Relaxed surfaces of VSc15Ru8OsPt7 (Cm)

Miller indices refer to the conventional cell with roughly a = 12.9 Å, b = 9.1 Å, c = 9.1 Å, beta = 90.0°. A slab's termination, or an adsorbate's site, needn't be the most stable one. Unless it was free, the lattice is the bulk crystal's, which may come from another functional.

A (001) slab (2 Os, 14 Pt, 16 Ru, 30 Sc and 2 V atoms), relaxed in r2SCAN with the first 32 atoms held:
64
Lattice="7.8705 0 0 -2.6265 7.4194 0 0 0 30.7964" pbc="T T F"
Os 6.614 0.888 11.898
Ru -1.359 6.524 11.874
Sc 3.98 0.011 11.977
Sc 1.305 1.848 11.996
Ru 3.943 2.776 11.984
Sc 6.562 3.664 11.977
Pt 1.304 4.641 11.97
Sc 3.938 5.573 11.996
Sc 7.863 0.005 14.226
Sc 5.28 1.831 14.234
Pt 2.633 0.911 14.26
Ru 0.006 2.778 14.262
Sc 2.633 3.702 14.267
Pt 5.264 4.634 14.26
Sc 0.005 5.559 14.254
Ru 2.628 6.487 14.262
Sc 1.311 1.824 16.54
Ru 3.946 2.774 16.531
Sc -1.306 3.699 16.53
Pt 1.317 4.632 16.54
Sc 3.962 5.574 16.54
Sc 1.322 7.416 16.53
Pt 6.593 0.903 16.578
Ru -1.344 6.513 16.604
Pt 2.58 0.896 18.795
Sc 5.248 1.854 18.815
Ru 0.014 2.655 18.789
Sc 2.636 3.7 18.797
Pt 5.26 4.688 18.795
Sc -0.014 5.573 18.791
Ru 2.746 6.52 18.789
V 7.801 0.049 18.939
Sc 3.927 0.052 7.387
Sc 1.289 1.867 7.391
Sc 6.506 3.7 7.387
Sc 3.915 5.581 7.391
Pt 6.56 0.926 7.635
Ru 3.923 2.79 7.598
Pt 1.271 4.664 7.607
Ru -1.462 6.597 7.801
Pt 2.59 0.927 9.722
Sc 5.24 1.859 9.732
Ru 0.016 2.661 9.699
Sc 2.627 3.706 9.699
Pt 5.235 4.669 9.722
Sc -0.029 5.584 9.717
Ru 2.741 6.516 9.699
V 7.834 0.026 9.752
Ru -1.359 6.523 20.933
Os 6.626 0.88 20.958
Sc 3.988 0.003 21.072
Sc 1.317 1.847 21.087
Ru 3.949 2.772 21.073
Sc 6.572 3.659 21.072
Pt 1.313 4.635 21.052
Sc 3.942 5.561 21.087
Pt 2.641 0.897 23.198
Ru -0.003 2.758 23.183
Pt 5.28 4.631 23.198
Ru 2.643 6.502 23.183
Sc 7.859 0.008 23.346
Sc 5.286 1.827 23.367
Sc 2.65 3.69 23.378
Sc 0.015 5.552 23.374

A (001) slab (2 Os, 14 Pt, 16 Ru, 30 Sc and 2 V atoms), relaxed in r2SCAN with the first 32 atoms held:
64
Lattice="7.8705 0 0 -2.6265 7.4194 0 0 0 30.8753" pbc="T T F"
Sc 7.858 0.009 11.967
Pt 2.628 0.914 12.001
Sc 5.274 1.835 11.975
Ru 0.001 2.781 12.003
Sc 2.628 3.706 12.008
Pt 5.259 4.637 12.001
Sc 0 5.563 11.995
Ru 2.622 6.49 12.003
Sc 3.943 0 14.271
Pt 6.588 0.907 14.319
Sc 1.306 1.828 14.281
Ru 3.94 2.778 14.273
Sc -1.311 3.702 14.271
Pt 1.312 4.636 14.281
Sc 3.957 5.578 14.281
Ru -1.349 6.516 14.345
Pt 2.575 0.9 16.537
Ru 0.009 2.659 16.53
Sc 2.631 3.703 16.538
Pt 5.255 4.692 16.537
Sc -0.02 5.577 16.532
Ru 2.741 6.524 16.53
Sc 5.243 1.857 16.556
V 7.796 0.053 16.68
Os 6.614 0.888 18.719
Ru -1.359 6.524 18.695
Sc 3.98 0.011 18.798
Sc 1.305 1.848 18.817
Ru 3.943 2.776 18.805
Sc 6.562 3.664 18.798
Pt 1.304 4.641 18.791
Sc 3.938 5.573 18.817
Sc 5.336 1.791 7.322
Sc 2.67 3.676 7.423
Sc -0.091 5.628 7.359
Pt 2.557 0.917 7.572
Ru 0.021 2.502 7.584
Pt 5.233 4.703 7.572
Ru 2.892 6.565 7.584
V 7.774 0.068 7.753
Pt 1.28 4.658 9.648
Sc 3.978 0.019 9.669
Os 6.583 0.91 9.709
Sc 1.317 1.872 9.744
Ru 3.95 2.771 9.681
Sc 6.553 3.663 9.669
Sc 3.919 5.553 9.744
Ru -1.341 6.511 9.656
Sc 7.868 0.001 21.069
Pt 2.633 0.916 21.08
Sc 5.267 1.841 21.071
Ru 0.002 2.775 21.091
Sc 2.636 3.7 21.097
Pt 5.26 4.631 21.08
Sc 0 5.563 21.09
Ru 2.628 6.491 21.091
Pt 6.567 0.921 23.231
Ru 3.938 2.779 23.197
Pt 1.315 4.633 23.215
Ru -1.296 6.479 23.198
Sc 3.939 0.015 23.421
Sc 1.323 1.827 23.415
Sc 6.544 3.701 23.421
Sc 3.963 5.563 23.415

A (010) slab (3 Os, 21 Pt, 24 Ru, 45 Sc and 3 V atoms), relaxed in r2SCAN with the first 32 atoms held:
96
Lattice="9.0799 0 0 0.0088 12.8543 0 0 0 26.352" pbc="T T F"
Ru 9.074 4.894 11.993
Pt 9.083 8.004 12.038
Sc 6.822 0.007 12.112
Pt 4.543 1.615 12.096
Pt 9.078 1.577 12.138
Sc 2.261 3.236 12.053
Sc 6.814 3.215 12.083
Ru 4.547 4.819 12.088
Sc 2.282 6.418 12.079
Sc 6.826 6.434 12.063
Pt 4.548 8.042 12.08
Sc 6.819 9.642 12.093
Sc 2.265 9.663 12.122
Ru 4.552 11.247 12.087
Sc 2.286 12.846 12.097
Ru 9.078 11.321 12.183
Ru 2.157 1.544 14.359
Ru 6.887 1.56 14.359
Sc 4.538 3.213 14.359
Sc 9.075 3.186 14.359
Pt 2.255 4.805 14.359
Pt 6.825 4.818 14.359
Sc 4.553 6.431 14.359
Sc 9.083 6.432 14.359
Ru 2.272 8.036 14.359
Ru 6.819 8.037 14.359
Sc 0.024 9.63 14.359
Sc 4.522 9.672 14.359
Os 2.188 11.308 14.359
Pt 6.868 11.279 14.359
V 0.15 12.757 14.359
Sc 4.517 12.836 14.359
Sc 2.267 0.013 7.477
Sc 6.783 3.208 7.516
Sc 2.264 3.266 7.534
Sc 2.303 6.435 7.477
Sc 6.779 6.48 7.526
Sc 2.238 9.65 7.473
Sc 6.829 9.661 7.468
Sc 6.799 12.846 7.46
Pt 4.53 1.617 7.664
Pt 9.052 1.611 7.671
Ru 4.498 4.822 7.688
Pt 9.068 8.015 7.729
Pt 4.528 8.08 7.674
Ru 4.535 11.242 7.693
Ru 9.05 11.257 7.692
Ru 9.053 5.007 7.845
V 0.138 6.319 9.729
Sc 4.536 0.003 9.788
Sc 9.075 0.001 9.793
Ru 2.262 1.609 9.797
Ru 6.803 1.618 9.804
Sc 0.019 3.213 9.813
Sc 4.515 3.243 9.799
Os 2.217 4.878 9.812
Pt 6.834 4.854 9.815
Sc 4.507 6.418 9.795
Ru 2.183 7.976 9.807
Ru 6.878 7.984 9.812
Sc 9.08 9.625 9.803
Sc 4.541 9.654 9.794
Pt 2.262 11.239 9.802
Pt 6.82 11.245 9.82
Ru 9.082 11.341 16.528
Sc 6.817 0.017 16.636
Pt 0.001 1.585 16.6
Pt 4.529 1.606 16.641
Sc 2.303 6.416 16.609
Sc 6.802 6.438 16.632
Pt 0.007 8.056 16.624
Sc 2.254 9.673 16.634
Sc 2.253 3.222 16.698
Sc 6.812 3.205 16.69
Ru 4.532 4.802 16.673
Ru 0.017 4.855 16.662
Pt 4.539 8.065 16.686
Sc 6.828 9.639 16.658
Ru 4.54 11.236 16.669
Sc 2.278 12.847 16.658
V 0.121 6.369 18.682
Ru 6.986 7.874 18.745
Ru 2.241 1.649 18.782
Ru 6.769 1.605 18.751
Os 2.073 4.927 18.799
Pt 6.852 4.901 18.782
Ru 1.995 7.868 18.769
Pt 2.248 11.192 18.793
Pt 6.82 11.232 18.756
Sc 4.491 6.387 18.926
Sc 0.014 0.005 18.957
Sc 4.519 0.009 18.985
Sc 4.502 3.219 18.982
Sc 0.008 3.281 19.046
Sc 4.556 9.636 18.975
Sc 9.058 9.498 19.106

A (201) slab (2 Os, 14 Pt, 16 Ru, 30 Sc and 2 V atoms), relaxed in r2SCAN with the first 32 atoms held:
64
Lattice="9.0856 0 0 -4.5428 11.1208 0 0 0 24.1299" pbc="T T F"
Pt -2.221 6.497 10.04
Pt 2.221 6.497 10.04
Ru 2.271 0.926 10.067
Ru 6.815 0.926 10.067
Sc 2.276 3.703 10.068
Sc 6.809 3.703 10.068
Sc -2.262 9.274 10.063
Sc 2.262 9.274 10.063
Ru 0 8.278 11.261
Sc 0 11.099 11.345
Pt 0 2.786 11.383
Pt 4.543 2.797 11.432
Sc 0 5.565 11.351
Sc 4.543 5.575 11.379
Ru 4.543 8.33 11.378
Sc -4.543 11.12 11.386
Sc 2.296 1.852 12.702
Sc 6.79 1.852 12.702
Ru 2.366 4.577 12.744
Ru 6.719 4.577 12.744
Sc -2.306 7.385 12.701
Sc 2.306 7.385 12.701
Pt -2.263 10.184 12.698
Pt 2.263 10.184 12.698
Ru 0 0.92 14.006
Ru 4.543 1.008 14.007
Sc 0 3.695 14.005
V 4.543 3.871 14.003
Os 4.543 6.371 13.999
Pt 0 6.473 13.979
Sc 4.543 9.221 14.013
Sc 0 9.256 13.999
Sc -2.094 5.635 7.425
Sc 2.094 5.635 7.425
Sc -2.18 11.118 7.509
Sc 2.18 11.118 7.509
Pt 2.29 2.83 7.663
Pt 6.796 2.83 7.663
Ru -1.806 8.215 7.701
Ru 1.806 8.215 7.701
Sc 4.543 7.483 8.643
Sc 0 1.931 8.677
Sc 4.543 1.893 8.726
Ru 4.543 4.825 8.693
Os 0 10.202 8.74
Ru 0 4.837 8.799
V 0 7.455 8.792
Pt 4.543 10.309 8.778
Pt 2.28 2.652 15.306
Pt 6.805 2.652 15.306
Sc 2.257 5.478 15.343
Sc 6.829 5.478 15.343
Ru -2.281 8.205 15.33
Ru 2.281 8.205 15.33
Sc -2.277 11.01 15.362
Sc 2.277 11.01 15.362
Ru 4.543 4.359 16.142
Ru 0 4.67 16.348
Pt 0 10.079 16.419
Pt 4.543 10.166 16.426
Sc 4.543 1.771 16.538
Sc 4.543 7.334 16.539
Sc 0 1.838 16.56
Sc 0 7.295 16.641

A (110) slab (2 Os, 14 Pt, 16 Ru, 30 Sc and 2 V atoms), relaxed in r2SCAN with the first 28 atoms held:
64
Lattice="7.8705 0 0 -0.0051 9.0799 0 0 0 29.7952" pbc="T T F"
V 5.324 0.144 12.089
Sc 1.27 2.262 12.13
Sc 5.256 4.511 12.135
Sc 1.301 6.815 12.142
Ru 3.982 2.16 13.036
Ru 3.967 6.89 13.045
Ru 7.747 9.074 13.037
Ru 7.866 4.547 13.072
Sc 6.556 2.281 13.987
Sc 2.617 4.54 14
Sc 6.531 6.825 13.984
Sc 2.637 9.077 13.984
Pt 5.238 0.002 14.869
Pt 1.319 2.256 14.919
Pt 5.229 4.546 14.925
Pt 1.306 6.826 14.926
Sc 7.862 0.003 15.857
Sc 3.931 2.263 15.896
Sc 7.86 4.553 15.857
Sc 3.929 6.816 15.86
Ru 6.551 2.271 16.784
Ru 2.617 4.549 16.781
Ru 6.548 6.818 16.784
Ru 2.608 9.076 16.902
Sc 5.25 0.022 17.704
Sc 1.318 2.283 17.712
Sc 5.214 4.521 17.728
Sc 1.311 6.827 17.734
Pt 3.866 2.446 7.844
Pt 0.094 8.946 7.87
Sc 2.468 4.655 8.4
Sc 6.506 6.701 8.434
Sc 2.718 9.049 8.394
Sc 6.589 2.251 8.468
Ru 1.293 2.298 9.382
Ru 5.234 4.555 9.416
Ru 1.293 6.776 9.432
Ru 5.255 9.043 9.626
Sc 7.827 4.512 10.242
Sc 3.934 2.296 10.342
Sc 3.916 6.795 10.255
Sc 0.036 0.007 10.353
Pt 2.579 4.552 11.225
Pt 6.503 6.832 11.243
Pt 2.699 9.075 11.247
Os 6.522 2.197 11.26
Pt 0.065 0.021 18.656
Os 3.919 2.21 18.666
Pt 7.82 4.539 18.68
Pt 3.873 6.854 18.652
Sc 2.621 4.504 19.502
Sc 6.526 6.838 19.495
V 2.721 0.121 19.601
Sc 6.507 2.242 19.634
Ru 1.427 2.092 20.395
Ru 1.355 6.983 20.396
Ru 5.007 9.055 20.394
Ru 5.222 4.53 20.471
Sc 0.283 0.024 21.432
Sc 3.954 2.168 21.426
Sc 7.704 4.603 21.466
Sc 3.726 6.893 21.473
Pt 2.46 4.415 21.971
Pt 6.395 7.055 21.963
